Relaxed crystal structures

Y3NiAl3Ge2 (P-62m), relaxed in PBE:
{"group": "P-62m", "cell": {"a": 6.962, "c": 4.176}, "sites": [["Y", "3f", 0.4036, 0, 0], ["Ni", "1a", 0, 0, 0], ["Al", "3g", 0.7724, 0, 0.5], ["Ge", "2d", "1/3", "2/3", 0.5]]}

LiYGe (P-62m), relaxed in PBE:
{"group": "P-62m", "cell": {"a": 7.081, "c": 4.255}, "sites": [["Y", "3f", 0.4241, 0, 0], ["Ge", "1a", 0, 0, 0], ["Li", "3g", 0.7672, 0, 0.5], ["Ge", "2d", "1/3", "2/3", 0.5]]}

TiCrGe (P-62m), relaxed in PBE:
{"group": "P-62m", "cell": {"a": 6.704, "c": 3.379}, "sites": [["Ti", "3f", 0.4051, 0, 0], ["Ge", "1a", 0, 0, 0], ["Cr", "3g", 0.7428, 0, 0.5], ["Ge", "2d", "1/3", "2/3", 0.5]]}

TiCrGe (P-62m), no spin, relaxed in PBE:
{"group": "P-62m", "cell": {"a": 6.75, "c": 3.281}, "sites": [["Ti", "3f", 0.3926, 0, 0], ["Ge", "1a", 0, 0, 0], ["Cr", "3g", 0.7375, 0, 0.5], ["Ge", "2d", "1/3", "2/3", 0.5]]}

Ti6Si2B (P-62m), relaxed in PBE:
{"group": "P-62m", "cell": {"a": 6.788, "c": 3.316}, "sites": [["Ti", "3f", 0.3993, 0, 0], ["B", "1a", 0, 0, 0], ["Ti", "3g", 0.7615, 0, 0.5], ["Si", "2d", "1/3", "2/3", 0.5]]}

LiScSi (P-62m), relaxed in PBE:
{"group": "P-62m", "cell": {"a": 6.599, "c": 4.067}, "sites": [["Sc", "3f", 0.4366, 0, 0], ["Si", "1a", 0, 0, 0], ["Li", "3g", 0.7672, 0, 0.5], ["Si", "2d", "1/3", "2/3", 0.5]]}

ScBeB (P-62m), relaxed in PBE:
{"group": "P-62m", "cell": {"a": 5.824, "c": 3.472}, "sites": [["Sc", "3f", 0.4237, 0, 0], ["B", "1a", 0, 0, 0], ["Be", "3g", 0.7691, 0, 0.5], ["B", "2d", "1/3", "2/3", 0.5]]}

Sc3Be3Si2B (P-62m), relaxed in PBE:
{"group": "P-62m", "cell": {"a": 6.165, "c": 3.746}, "sites": [["Sc", "3f", 0.3918, 0, 0], ["B", "1a", 0, 0, 0], ["Be", "3g", 0.7804, 0, 0.5], ["Si", "2d", "1/3", "2/3", 0.5]]}

Sc3Be3Al2B (P-62m), relaxed in PBE:
{"group": "P-62m", "cell": {"a": 6.56, "c": 3.58}, "sites": [["Sc", "3f", 0.3702, 0, 0], ["B", "1a", 0, 0, 0], ["Be", "3g", 0.7987, 0, 0.5], ["Al", "2d", "1/3", "2/3", 0.5]]}

RuBe2 (P-62m), relaxed in PBE:
{"group": "P-62m", "cell": {"a": 6.695, "c": 2.467}, "sites": [["Be", "3f", 0.3631, 0, 0], ["Ru", "1a", 0, 0, 0], ["Be", "3g", 0.6928, 0, 0.5], ["Ru", "2d", "1/3", "2/3", 0.5]]}

RuBe2 (P-62m), relaxed in PBE:
{"group": "P-62m", "cell": {"a": 5.759, "c": 3.014}, "sites": [["Ru", "3f", 0.3984, 0, 0], ["Be", "1a", 0, 0, 0], ["Be", "3g", 0.7331, 0, 0.5], ["Be", "2d", "1/3", "2/3", 0.5]]}

FeBe2 (P-62m), relaxed in PBE:
{"group": "P-62m", "cell": {"a": 5.568, "c": 2.805}, "sites": [["Fe", "3f", 0.3985, 0, 0], ["Be", "1a", 0, 0, 0], ["Be", "3g", 0.7301, 0, 0.5], ["Be", "2d", "1/3", "2/3", 0.5]]}

MnBeB (P-62m), relaxed in PBE:
{"group": "P-62m", "cell": {"a": 5.236, "c": 2.887}, "sites": [["Mn", "3f", 0.403, 0, 0], ["B", "1a", 0, 0, 0], ["Be", "3g", 0.7464, 0, 0.5], ["B", "2d", "1/3", "2/3", 0.5]]}

CrBeB (P-62m), relaxed in PBE:
{"group": "P-62m", "cell": {"a": 5.296, "c": 2.962}, "sites": [["Cr", "3f", 0.404, 0, 0], ["B", "1a", 0, 0, 0], ["Be", "3g", 0.7498, 0, 0.5], ["B", "2d", "1/3", "2/3", 0.5]]}

BeAlB (P-62m), relaxed in PBE:
{"group": "P-62m", "cell": {"a": 5.43, "c": 3.261}, "sites": [["Al", "3f", 0.4076, 0, 0], ["B", "1a", 0, 0, 0], ["Be", "3g", 0.7529, 0, 0.5], ["B", "2d", "1/3", "2/3", 0.5]]}

Be2B (P-62m), relaxed in PBE:
{"group": "P-62m", "cell": {"a": 5.511, "c": 2.465}, "sites": [["Be", "3f", 0.371, 0, 0], ["B", "1a", 0, 0, 0], ["Be", "3g", 0.7183, 0, 0.5], ["B", "2d", "1/3", "2/3", 0.5]]}
